Relaxed structures from a DFT study of gaseous SiH(OMe)2; name: hydridodimethoxosilicon

They can include metastable forms and fragments. An ion may have rearranged or come apart. Learned potentials proposed many of the starting structures.

The neutral form of SiH(OMe)2 (2 C, 7 H, 2 O and 1 Si atoms, doublet), relaxed in ωB97X-D3(BJ):
12
pbc="F F F"
Si -0.105 -0.526 -0.973
H -1.33 -0.802 -1.791
C -1.091 -1.47 1.365
O -0.493 -0.418 0.626
H -0.399 -2.31 1.487
H -2.003 -1.831 0.876
H -1.353 -1.084 2.351
C 1.397 1.717 -0.753
O 0.429 0.946 -1.451
H 1.52 2.66 -1.286
H 1.067 1.919 0.27
H 2.361 1.199 -0.721

The cation of SiH(OMe)2 (2 C, 7 H, 2 O and 1 Si atoms, charge +1, singlet), relaxed in ωB97X-D3(BJ):
12
pbc="F F F"
Si 0.04 -1.452 -0.112
H 0.077 -2.901 -0.222
C 2.007 0.542 0.403
O 1.393 -0.756 0.202
H 2.271 0.616 1.456
H 2.9 0.567 -0.217
H 1.316 1.333 0.118
C -2.036 0.491 -0.324
O -1.347 -0.785 -0.321
H -2.922 0.372 0.294
H -2.313 0.706 -1.353
H -1.388 1.269 0.076

The anion of SiH(OMe)2 (2 C, 7 H, 2 O and 1 Si atoms, charge -1, singlet), relaxed in ωB97X-D3(BJ):
12
pbc="F F F"
Si 0.65 0.393 -1.358
H 2.129 0.154 -0.924
C -1.023 1.716 0.298
O 0.272 1.229 0.136
H -1.44 2.102 -0.647
H -1.715 0.937 0.662
H -1.025 2.534 1.034
C 0.442 -1.83 0.197
O 0.067 -1.205 -0.995
H 1.538 -1.891 0.293
H 0.071 -1.288 1.08
H 0.033 -2.851 0.224
